Relaxed crystal structures

U2ZrB2N3 (Cmmm), relaxed in r2SCAN:
{"group": "Cmmm", "cell": {"a": 3.272, "b": 16.386, "c": 3.52}, "sites": [["U", "4i", 0, 0.1486, 0], ["Zr", "2c", 0.5, 0, 0.5], ["B", "4j", 0, 0.2744, 0.5], ["N", "2a", 0, 0, 0], ["N", "4j", 0, 0.3659, 0.5]]}

UBN (Cmcm), relaxed in r2SCAN:
{"group": "Cmcm", "cell": {"a": 3.697, "b": 11.782, "c": 3.281}, "sites": [["U", "4c", 0, 0.1363, 0.25], ["B", "4c", 0, 0.4641, 0.25], ["N", "4c", 0, 0.3362, 0.25]]}

U2BN (Cmcm), relaxed in r2SCAN:
{"group": "Cmcm", "cell": {"a": 3.675, "b": 20.172, "c": 3.221}, "sites": [["U", "4c", 0, 0.0766, 0.25], ["U", "4c", 0, 0.3127, 0.25], ["B", "4c", 0, 0.4802, 0.25], ["N", "4c", 0, 0.196, 0.25]]}

UB (Cmcm), relaxed in r2SCAN:
{"group": "Cmcm", "cell": {"a": 4.009, "b": 9.227, "c": 3.008}, "sites": [["U", "4c", 0, 0.1429, 0.25], ["B", "4c", 0, 0.455, 0.25]]}

U3B2N2 (R-3m), relaxed in r2SCAN:
{"group": "R-3m", "cell": {"a": 3.21, "c": 30.487}, "sites": [["U", "3a", 0, 0, 0], ["U", "6c", 0, 0, 0.4351], ["B", "6c", 0, 0, 0.1665], ["N", "6c", 0, 0, 0.2825]]}

U2BN (R-3m), relaxed in r2SCAN:
{"group": "R-3m", "cell": {"a": 3.34, "c": 34.943}, "sites": [["U", "6c", 0, 0, 0.31], ["U", "6c", 0, 0, 0.4446], ["B", "6c", 0, 0, 0.1666], ["N", "6c", 0, 0, 0.0633]]}

U2BN (P-3m1), relaxed in r2SCAN:
{"group": "P-3m1", "cell": {"a": 3.149, "c": 13.451}, "sites": [["U", "2d", "2/3", "1/3", 0.1199], ["U", "2c", 0, 0, 0.352], ["B", "2d", "1/3", "2/3", 0.5005], ["N", "2d", "1/3", "2/3", 0.2328]]}

U2BN (R-3m), relaxed in r2SCAN:
{"group": "R-3m", "cell": {"a": 3.338, "c": 35.43}, "sites": [["U", "6c", 0, 0, 0.356], ["U", "6c", 0, 0, 0.4463], ["B", "6c", 0, 0, 0.1664], ["N", "6c", 0, 0, 0.0627]]}

U4BeBN2 (R3m), relaxed in r2SCAN:
{"group": "R3m", "cell": {"a": 3.433, "c": 34.378}, "sites": [["U", "3a", 0, 0, 0.3101], ["U", "3a", 0, 0, 0.6893], ["U", "3a", 0, 0, 0.443], ["U", "3a", 0, 0, 0.5566], ["B", "3a", 0, 0, 0.1655], ["Be", "3a", 0, 0, 0.8337], ["N", "3a", 0, 0, 0.0639], ["N", "3a", 0, 0, 0.936]]}

U2BN (R-3m), relaxed in PBE:
{"group": "R-3m", "cell": {"a": 3.307, "c": 34.789}, "sites": [["U", "6c", 0, 0, 0.3093], ["U", "6c", 0, 0, 0.4446], ["B", "6c", 0, 0, 0.167], ["N", "6c", 0, 0, 0.0646]]}

U3B2N2 (P-6m2), relaxed in r2SCAN:
{"group": "P-6m2", "cell": {"a": 3.257, "c": 10.181}, "sites": [["U", "1a", 0, 0, 0], ["U", "2i", "2/3", "1/3", 0.3063], ["N", "2h", "1/3", "2/3", 0.1492], ["B", "1b", 0, 0, 0.5], ["B", "1d", "1/3", "2/3", 0.5]]}

U4BN3 (R-3m), relaxed in r2SCAN:
{"group": "R-3m", "cell": {"a": 3.553, "c": 33.377}, "sites": [["U", "6c", 0, 0, 0.3788], ["U", "6c", 0, 0, 0.1262], ["B", "3a", 0, 0, 0], ["N", "6c", 0, 0, 0.2469], ["N", "3b", 0, 0, 0.5]]}
